Relaxed structures: R-3m Bi(01-12) on P63mc AlN(11-20)

5 cells of Bi(01-12) on 4 of AlN(11-20), with [4-3-11] along [0001]; the film is strained by +2.5% and −3.8% in the plane and +0.6% along its normal. The learned potential PET-MAD placed the film on the substrate, for up to three pairs of terminations. DFT then relaxed up to 6 Å on each side of the interface, with the rest of the substrate held and the rest of the film rigid, and the same atoms of each slab alone.

The interface (Al96Bi40N96), relaxed in r2SCAN+rVV10:
232
Lattice="9.9436 0 0 0 10.7442 0 0 0 43.2" pbc="T T F"
N 3.107 0.896 6.917
N 8.079 0.896 6.917
N 0.623 4.478 6.918
N 5.595 4.478 6.918
N 3.107 6.269 6.917
N 8.079 6.269 6.917
N 0.623 9.85 6.918
N 5.595 9.85 6.918
Al 4.869 0.734 7.088
Al 9.841 0.734 7.088
Al 2.385 4.64 7.085
Al 7.357 4.64 7.085
Al 4.869 6.106 7.088
Al 9.841 6.106 7.088
Al 2.385 10.012 7.085
Al 7.357 10.012 7.085
N 0.591 1.79 8.438
Al 2.488 1.804 8.4
N 5.563 1.79 8.438
Al 7.459 1.804 8.4
Al 0.001 3.568 8.399
N 3.077 3.582 8.436
Al 4.973 3.568 8.399
N 8.049 3.582 8.436
N 0.591 7.162 8.438
Al 2.488 7.176 8.4
N 5.563 7.162 8.438
Al 7.459 7.176 8.4
Al 0.001 8.94 8.399
Al 4.973 8.94 8.399
N 3.077 8.954 8.436
N 8.049 8.954 8.436
N 3.063 0.905 9.993
Al 4.963 0.891 10.012
N 8.035 0.905 9.993
Al 9.935 0.891 10.012
N 0.577 4.468 9.992
Al 2.478 4.482 10.011
N 5.549 4.468 9.992
Al 7.45 4.482 10.011
N 3.063 6.277 9.993
Al 4.963 6.263 10.012
N 8.035 6.277 9.993
Al 9.935 6.263 10.012
N 0.577 9.84 9.992
N 5.549 9.84 9.992
Al 2.478 9.854 10.011
Al 7.45 9.854 10.011
N 0.582 1.79 11.545
Al 2.478 1.794 11.547
N 5.554 1.79 11.545
Al 7.449 1.794 11.547
N 3.068 3.582 11.545
Al 4.963 3.579 11.547
N 8.039 3.582 11.545
Al 9.935 3.579 11.547
N 0.582 7.162 11.545
Al 2.478 7.166 11.547
N 5.554 7.162 11.545
Al 7.449 7.166 11.547
N 3.068 8.954 11.545
Al 4.963 8.951 11.547
N 8.039 8.954 11.545
Al 9.935 8.951 11.547
N 3.066 0.895 13.094
Al 4.963 0.895 13.094
N 8.038 0.895 13.094
Al 9.935 0.895 13.094
N 0.58 4.477 13.094
Al 2.478 4.477 13.094
N 5.552 4.477 13.094
Al 7.449 4.477 13.094
N 3.066 6.267 13.094
Al 4.963 6.267 13.094
N 8.038 6.267 13.094
Al 9.935 6.267 13.094
N 0.58 9.849 13.094
Al 2.478 9.849 13.094
N 5.552 9.849 13.094
Al 7.449 9.849 13.094
N 0.58 1.791 14.645
Al 2.478 1.791 14.645
N 5.552 1.791 14.645
Al 7.449 1.791 14.645
N 3.066 3.581 14.645
Al 4.963 3.581 14.645
N 8.038 3.581 14.645
Al 9.935 3.581 14.645
N 0.58 7.163 14.645
Al 2.478 7.163 14.645
N 5.552 7.163 14.645
Al 7.449 7.163 14.645
N 3.066 8.954 14.645
Al 4.963 8.954 14.645
N 8.038 8.954 14.645
Al 9.935 8.954 14.645
N 3.066 0.895 16.195
Al 4.963 0.895 16.195
N 8.038 0.895 16.195
Al 9.935 0.895 16.195
N 0.58 4.477 16.195
Al 2.478 4.477 16.195
N 5.552 4.477 16.195
Al 7.449 4.477 16.195
N 3.066 6.267 16.195
Al 4.963 6.267 16.195
N 8.038 6.267 16.195
Al 9.935 6.267 16.195
N 0.58 9.849 16.195
Al 2.478 9.849 16.195
N 5.552 9.849 16.195
Al 7.449 9.849 16.195
N 0.58 1.791 17.746
Al 2.478 1.791 17.746
N 5.552 1.791 17.746
Al 7.449 1.791 17.746
N 3.066 3.581 17.746
Al 4.963 3.581 17.746
N 8.038 3.581 17.746
Al 9.935 3.581 17.746
N 0.58 7.163 17.746
Al 2.478 7.163 17.746
N 5.552 7.163 17.746
Al 7.449 7.163 17.746
N 3.066 8.954 17.746
Al 4.963 8.954 17.746
N 8.038 8.954 17.746
Al 9.935 8.954 17.746
N 3.07 0.893 19.297
Al 4.967 0.893 19.302
N 8.037 0.893 19.3
Al 9.934 0.894 19.298
N 0.581 4.475 19.301
Al 2.477 4.476 19.299
N 5.554 4.478 19.293
Al 7.453 4.476 19.297
N 3.066 6.266 19.299
Al 4.965 6.269 19.297
N 8.04 6.268 19.301
Al 9.936 6.266 19.302
N 0.582 9.847 19.298
Al 2.481 9.847 19.299
N 5.553 9.847 19.303
Al 7.45 9.846 19.305
N 0.58 1.78 20.849
Al 2.479 1.79 20.838
Al 7.452 1.789 20.849
Al 4.963 3.577 20.828
N 8.039 3.583 20.843
Al 9.936 3.574 20.847
Al 2.477 7.165 20.843
N 5.553 7.157 20.845
Al 9.933 8.947 20.838
N 3.067 8.957 20.849
N 5.551 1.783 20.861
N 3.064 3.583 20.852
N 0.577 7.154 20.86
Al 7.451 7.164 20.85
Al 4.967 8.949 20.854
N 8.036 8.958 20.863
N 3.085 0.883 22.406
Al 4.98 0.876 22.443
N 8.049 0.876 22.415
Al 9.938 0.889 22.429
N 0.595 4.474 22.415
Al 2.481 4.481 22.433
N 5.566 4.49 22.387
Al 7.461 4.48 22.422
Al 0 6.248 22.444
N 3.08 6.253 22.402
Al 4.969 6.271 22.422
N 8.05 6.263 22.417
Al 2.486 9.847 22.428
N 5.567 9.849 22.425
N 0.59 9.852 22.405
Al 7.457 9.841 22.458
Al 4.912 3.443 23.746
Al 2.394 1.896 23.789
Al 7.415 1.898 23.834
Al 9.857 3.487 23.847
Al 2.447 7.269 23.819
Al 9.879 8.808 23.78
N 0.612 1.81 23.905
N 5.609 1.797 23.938
N 3.127 3.549 23.913
N 8.06 3.573 23.898
N 0.647 7.157 23.932
N 5.564 7.186 23.902
Al 7.366 7.236 23.855
N 3.088 8.948 23.912
Al 4.892 8.866 23.864
N 8.091 8.912 23.949
Bi 7.124 5.626 26.544
Bi 9.025 1.232 26.564
Bi 4.085 6.299 26.576
Bi 2.012 10.462 26.569
Bi 5.019 9.87 26.708
Bi 5.945 1.955 26.822
Bi 3.034 3.476 26.764
Bi 0.012 4.113 26.772
Bi 0.98 7.609 26.822
Bi 7.98 8.531 26.882
Bi 1.983 0.183 29.706
Bi 8.904 0.9 29.709
Bi 3.982 6.59 29.748
Bi 6.97 5.256 29.755
Bi 4.95 9.462 29.825
Bi 2.982 3.035 29.859
Bi 0.022 4.479 29.919
Bi 0.98 7.345 29.905
Bi 6.001 2.398 29.954
Bi 7.959 8.786 29.994
Bi 8.994 1.306 33.178
Bi 3.028 3.455 33.178
Bi 7.006 5.604 33.178
Bi 1.04 7.753 33.178
Bi 5.017 9.902 33.178
Bi 6.009 2.039 33.296
Bi 0.043 4.188 33.296
Bi 4.02 6.336 33.296
Bi 7.998 8.485 33.296
Bi 2.032 10.634 33.296
Bi 8.982 0.998 36.23
Bi 3.016 3.147 36.23
Bi 6.993 5.296 36.23
Bi 1.027 7.444 36.23
Bi 5.005 9.593 36.23
Bi 2.039 0.319 36.405
Bi 6.016 2.468 36.405
Bi 0.05 4.617 36.405
Bi 4.027 6.766 36.405
Bi 8.005 8.915 36.405

The strained slab of R-3m Bi(01-12) alone (Bi40), relaxed in r2SCAN+rVV10:
40
Lattice="9.9436 0 0 0 10.7442 0 0 0 23.04" pbc="T T F"
Bi 8.999 1.381 6.631
Bi 3.032 3.529 6.631
Bi 7.01 5.677 6.631
Bi 1.044 7.827 6.629
Bi 5.021 9.976 6.632
Bi 5.994 2.052 6.876
Bi 0.028 4.202 6.878
Bi 4.005 6.35 6.878
Bi 7.982 8.498 6.878
Bi 2.016 10.647 6.877
Bi 8.979 1.013 9.729
Bi 3.013 3.161 9.728
Bi 6.99 5.311 9.729
Bi 1.024 7.459 9.727
Bi 5.001 9.607 9.729
Bi 2.035 0.304 9.957
Bi 6.013 2.453 9.956
Bi 0.047 4.603 9.957
Bi 4.024 6.75 9.957
Bi 8.002 8.9 9.957
Bi 9.012 1.412 13.19
Bi 3.046 3.561 13.19
Bi 7.023 5.709 13.19
Bi 1.057 7.858 13.19
Bi 5.035 10.007 13.19
Bi 6.027 2.144 13.308
Bi 0.061 4.293 13.308
Bi 4.038 6.441 13.308
Bi 8.015 8.59 13.308
Bi 2.049 10.739 13.308
Bi 9 1.103 16.242
Bi 3.033 3.252 16.242
Bi 7.011 5.401 16.242
Bi 1.045 7.55 16.242
Bi 5.022 9.698 16.242
Bi 2.056 0.424 16.416
Bi 6.034 2.573 16.416
Bi 0.067 4.722 16.416
Bi 4.045 6.871 16.416
Bi 8.022 9.02 16.416
